Relaxed crystal structures

Nb4Se9I4 (P4/nmm), relaxed in r2SCAN+rVV10:
{"group": "P4/nmm", "origin": 2, "cell": {"a": 11.872, "c": 7.496}, "sites": [["Nb", "8j", 0.3766, 0.3766, 0.8848], ["Se", "2c", 0.25, 0.25, 0.0945], ["Se", "8i", 0.25, 0.5579, 0.9077], ["Se", "8i", 0.25, 0.4647, 0.6351], ["I", "8j", 0.453, 0.453, 0.2345]]}

NbSe3Br (C2/m), relaxed in r2SCAN+rVV10:
{"group": "C2/m", "cell": {"a": 6.552, "b": 24.765, "c": 7.16, "beta": 112.54}, "sites": [["Nb", "4g", 0, 0.0711, 0], ["Nb", "4g", 0, 0.1906, 0], ["Se", "4i", 0.2168, 0, 0.2934], ["Se", "4i", 0.8371, 0, 0.2004], ["Se", "8j", 0.1389, 0.1332, 0.3307], ["Se", "8j", 0.3582, 0.1288, 0.143], ["Br", "8j", 0.7795, 0.2303, 0.2286]]}

NbSe3Br (P-1), relaxed in r2SCAN+rVV10:
{"group": "P-1", "cell": {"a": 6.548, "b": 12.713, "c": 7.171, "alpha": 91.41, "beta": 112.76, "gamma": 76.83}, "sites": [["Nb", "2i", 0.9243, 0.1417, 0.0062], ["Nb", "2i", 0.8046, 0.3807, 0.0067], ["Se", "2i", 0.2238, 0.989, 0.2945], ["Se", "2i", 0.8472, 0.9817, 0.2014], ["Se", "2i", 0.0017, 0.2525, 0.3396], ["Se", "2i", 0.2923, 0.7209, 0.3233], ["Se", "2i", 0.2237, 0.2571, 0.1561], ["Se", "2i", 0.494, 0.7434, 0.13], ["Br", "2i", 0.552, 0.4556, 0.2299], ["Br", "2i", 0.0138, 0.5347, 0.2275]]}

NbSe3Br (C2/m), relaxed in r2SCAN+rVV10:
{"group": "C2/m", "cell": {"a": 6.835, "b": 24.738, "c": 6.819, "beta": 111.84}, "sites": [["Nb", "4g", 0, 0.072, 0], ["Nb", "4g", 0, 0.1917, 0], ["Se", "4i", 0.2989, 0, 0.2121], ["Se", "4i", 0.7887, 0, 0.1501], ["Se", "8j", 0.1439, 0.1304, 0.3431], ["Se", "8j", 0.3422, 0.1332, 0.1317], ["Br", "8j", 0.7798, 0.2304, 0.2404]]}

Nb3Se8Br4 (P2/m), relaxed in r2SCAN+rVV10:
{"group": "P2/m", "cell": {"a": 6.606, "b": 18.231, "c": 7.146, "beta": 112.35}, "sites": [["Nb", "2i", 0, 0.0966, 0], ["Nb", "2i", 0, 0.2589, 0], ["Nb", "2j", 0.5, 0.4194, 0], ["Se", "2m", 0.2155, 0, 0.2929], ["Se", "2m", 0.8396, 0, 0.2018], ["Se", "4o", 0.138, 0.1809, 0.3308], ["Se", "4o", 0.3549, 0.175, 0.1417], ["Se", "2n", 0.6491, 0.5, 0.3308], ["Se", "2n", 0.8536, 0.5, 0.1352], ["Br", "4o", 0.7784, 0.312, 0.2288], ["Br", "4o", 0.2817, 0.3656, 0.2315]]}

Nb3Se8I4 (P2/m), relaxed in r2SCAN+rVV10:
{"group": "P2/m", "cell": {"a": 7.088, "b": 18.636, "c": 7.382, "beta": 110.67}, "sites": [["Nb", "2i", 0, 0.0945, 0], ["Nb", "2i", 0, 0.2529, 0], ["Nb", "2j", 0.5, 0.4215, 0], ["Se", "2m", 0.2001, 0, 0.2768], ["Se", "2m", 0.8549, 0, 0.2033], ["Se", "4o", 0.1251, 0.1764, 0.3168], ["Se", "4o", 0.3273, 0.1718, 0.1294], ["Se", "2n", 0.6324, 0.5, 0.3174], ["Se", "2n", 0.8266, 0.5, 0.1267], ["I", "4o", 0.7662, 0.3068, 0.2366], ["I", "4o", 0.2678, 0.3671, 0.2377]]}

Nb3Se8Br4 (P-1), relaxed in r2SCAN+rVV10:
{"group": "P-1", "cell": {"a": 6.605, "b": 18.227, "c": 7.143, "alpha": 87.71, "beta": 112.37, "gamma": 91.16}, "sites": [["Nb", "2i", 0.9938, 0.0964, 0.0082], ["Nb", "2i", 0.9915, 0.2586, 0.0134], ["Nb", "2i", 0.4978, 0.4193, 0.005], ["Se", "2i", 0.2159, 0.9955, 0.2932], ["Se", "2i", 0.8401, 0.9898, 0.2024], ["Se", "2i", 0.124, 0.1747, 0.3435], ["Se", "2i", 0.1525, 0.8136, 0.3187], ["Se", "2i", 0.3459, 0.1759, 0.1584], ["Se", "2i", 0.3641, 0.8268, 0.125], ["Se", "2i", 0.6491, 0.4985, 0.3311], ["Se", "2i", 0.8537, 0.4995, 0.1354], ["Br", "2i", 0.7733, 0.3106, 0.2392], ["Br", "2i", 0.7837, 0.687, 0.2187], ["Br", "2i", 0.2775, 0.3641, 0.2398], ["Br", "2i", 0.2859, 0.6332, 0.2233]]}

Nb3Se8Cl4 (P-1), relaxed in r2SCAN+rVV10:
{"group": "P-1", "cell": {"a": 6.295, "b": 17.942, "c": 7.182, "alpha": 83.31, "beta": 113.19, "gamma": 90.59}, "sites": [["Nb", "2i", 0.9979, 0.0977, 0.0086], ["Nb", "2i", 0.9982, 0.2627, 0.0142], ["Nb", "2i", 0.4994, 0.4175, 0.0053], ["Se", "2i", 0.2217, 0.9845, 0.2999], ["Se", "2i", 0.823, 0.9859, 0.1944], ["Se", "2i", 0.1318, 0.1666, 0.3459], ["Se", "2i", 0.149, 0.7995, 0.32], ["Se", "2i", 0.3717, 0.171, 0.1699], ["Se", "2i", 0.3776, 0.8181, 0.1352], ["Se", "2i", 0.6547, 0.4877, 0.3328], ["Se", "2i", 0.8736, 0.4947, 0.1433], ["Cl", "2i", 0.7832, 0.307, 0.2246], ["Cl", "2i", 0.7842, 0.6773, 0.2042], ["Cl", "2i", 0.2886, 0.356, 0.2283], ["Cl", "2i", 0.2888, 0.6271, 0.2089]]}

Nb3Se8Br4 (Ccce), relaxed in r2SCAN+rVV10:
{"group": "Ccce", "origin": 2, "cell": {"a": 6.617, "b": 13.352, "c": 18.143}, "sites": [["Nb", "4a", 0, 0.25, 0.25], ["Nb", "8g", 0, 0.25, 0.0795], ["Se", "16i", 0.0168, 0.0873, 0.1574], ["Se", "16i", 0.2142, 0.1721, 0.8312], ["Br", "16i", 0.1781, 0.1386, 0.5279]]}

Nb3Se8Br4 (C2/m), relaxed in r2SCAN+rVV10:
{"group": "C2/m", "cell": {"a": 13.784, "b": 18.227, "c": 6.627, "beta": 90.76}, "sites": [["Nb", "4g", 0, 0.0963, 0], ["Nb", "4g", 0, 0.2584, 0], ["Nb", "4h", 0, 0.4195, 0.5], ["Se", "4i", 0.1415, 0, 0.0951], ["Se", "4i", 0.097, 0, 0.7571], ["Se", "8j", 0.1579, 0.1804, 0.0053], ["Se", "8j", 0.0683, 0.1748, 0.2973], ["Se", "4i", 0.6589, 0, 0.518], ["Se", "4i", 0.5645, 0, 0.7989], ["Br", "8j", 0.1099, 0.3116, 0.687], ["Br", "8j", 0.1114, 0.3662, 0.1913]]}
